Relaxed structures: Hg0.6875Cd0.3125Te/Hg0.125Zn0.375Cd0.5Te on CdTe(001)

Each layer is strained to the substrate's lattice, and an alloy is one quasirandom cell.

Bulk Hg0.125Zn0.375Cd0.5Te, strained in its (001) plane (8 Cd, 2 Hg, 16 Te and 6 Zn atoms), relaxed in r2SCAN+rVV10:
32
Lattice="9.232 0 0 0 9.232 0 0 0 12.2713" pbc="T T T"
Zn 4.65 4.653 0.71
Cd 9.19 4.661 0.72
Hg 4.659 9.185 0.693
Hg 9.183 9.185 0.701
Te 2.42 4.62 2.175
Te 2.306 0.003 2.252
Te 6.803 4.734 2.296
Te 6.921 9.123 2.377
Cd 2.355 2.327 3.836
Cd 6.88 2.328 3.832
Cd 2.355 6.912 3.84
Zn 6.886 6.913 3.836
Te 9.123 6.915 5.274
Te 0.002 2.312 5.397
Te 4.734 7.033 5.402
Te 4.618 2.201 5.525
Cd 4.659 4.656 6.948
Cd 9.187 4.656 6.953
Zn 4.654 9.194 6.978
Cd 9.188 9.187 6.971
Te 2.416 9.119 8.44
Te 2.308 4.726 8.499
Te 6.81 -0.001 8.56
Te 6.922 4.613 8.62
Cd 2.35 2.294 9.971
Zn 6.89 2.296 9.985
Zn 2.345 6.935 9.956
Zn 6.889 6.934 9.971
Te 0.002 6.928 11.287
Te 9.125 2.306 11.408
Te 4.616 6.816 11.404
Te 4.731 2.411 11.524

A superlattice of the two layers (18 Cd, 22 Hg, 48 Te and 8 Zn atoms), relaxed in r2SCAN:
96
Lattice="9.232 0 0 0 9.232 0 0 0 38.0322" pbc="T T T"
Hg 9.213 9.204 0.807
Hg 4.627 4.642 0.884
Hg 9.214 4.642 0.857
Cd 4.628 9.201 0.869
Te 2.297 4.633 2.477
Te 6.929 4.618 2.515
Te 2.292 9.21 2.45
Te 6.934 9.227 2.489
Hg 2.302 2.299 4.082
Hg 6.928 2.3 4.121
Hg 2.301 6.928 4.125
Hg 6.927 6.929 4.131
Te 0.01 2.306 5.743
Te 4.605 2.305 5.736
Te 0.001 6.924 5.76
Te 4.612 6.92 5.753
Hg 0.003 0.005 7.377
Hg 4.614 0.002 7.374
Hg 0.004 4.609 7.381
Cd 4.616 4.607 7.373
Te 6.925 0 9.01
Te 2.315 4.619 9.013
Te 6.919 4.615 9.013
Te 2.309 9.224 9.009
Hg 2.309 2.301 10.634
Cd 6.929 2.306 10.633
Cd 2.307 6.924 10.643
Cd 6.927 6.926 10.639
Te 0.001 2.291 12.264
Te 4.623 2.292 12.257
Te 0.002 6.942 12.27
Te 4.616 6.94 12.261
Hg 0.004 0.005 13.939
Cd 4.612 0.003 13.905
Hg 0.007 4.612 13.874
Hg 4.615 4.612 13.87
Te 2.313 4.6 15.501
Te 6.925 4.607 15.486
Te 2.33 0.019 15.567
Te 6.904 0.01 15.552
Hg 2.341 6.9 17.135
Hg 6.897 6.899 17.13
Hg 2.344 2.336 17.204
Hg 6.899 2.336 17.166
Te 0 6.903 18.72
Te 9.218 2.327 18.776
Te 4.622 6.8 18.809
Te 4.642 2.434 18.866
Hg 4.65 9.209 20.307
Hg 9.193 9.207 20.335
Zn 4.642 4.643 20.366
Cd 9.205 4.638 20.401
Te 2.432 4.622 21.849
Te 2.312 0.006 21.893
Te 6.8 4.72 21.936
Te 6.916 9.138 21.989
Cd 2.362 2.32 23.484
Cd 6.879 2.323 23.477
Cd 2.361 6.925 23.485
Zn 6.885 6.923 23.451
Te 9.117 6.916 24.896
Te 0.001 2.31 25.031
Te 4.744 7.036 25.03
Te 4.622 2.201 25.166
Cd 4.66 4.661 26.576
Cd 9.183 4.659 26.577
Zn 4.657 9.193 26.603
Cd 9.184 9.184 26.595
Te 2.307 4.728 28.121
Te 2.417 9.119 28.053
Te 6.921 4.613 28.246
Te 6.808 9.23 28.179
Cd 2.354 2.29 29.585
Zn 6.888 2.291 29.601
Zn 2.347 6.94 29.568
Zn 6.888 6.937 29.585
Te 0.001 6.943 30.886
Te 9.123 2.289 31.012
Te 4.616 6.824 31.013
Te 4.733 2.404 31.142
Zn 4.651 4.658 32.577
Cd 9.186 4.662 32.554
Hg 4.658 9.179 32.59
Hg 9.174 9.179 32.596
Te 2.403 4.627 34.004
Te 6.821 4.748 34.138
Te 2.3 9.231 34.145
Te 6.918 9.118 34.284
Cd 2.331 2.356 35.677
Cd 6.899 2.359 35.68
Cd 2.323 6.886 35.702
Zn 6.896 6.89 35.723
Te 4.711 6.918 37.234
Te 9.125 6.896 37.181
Te 0 2.331 37.263
Te 4.612 2.309 37.32
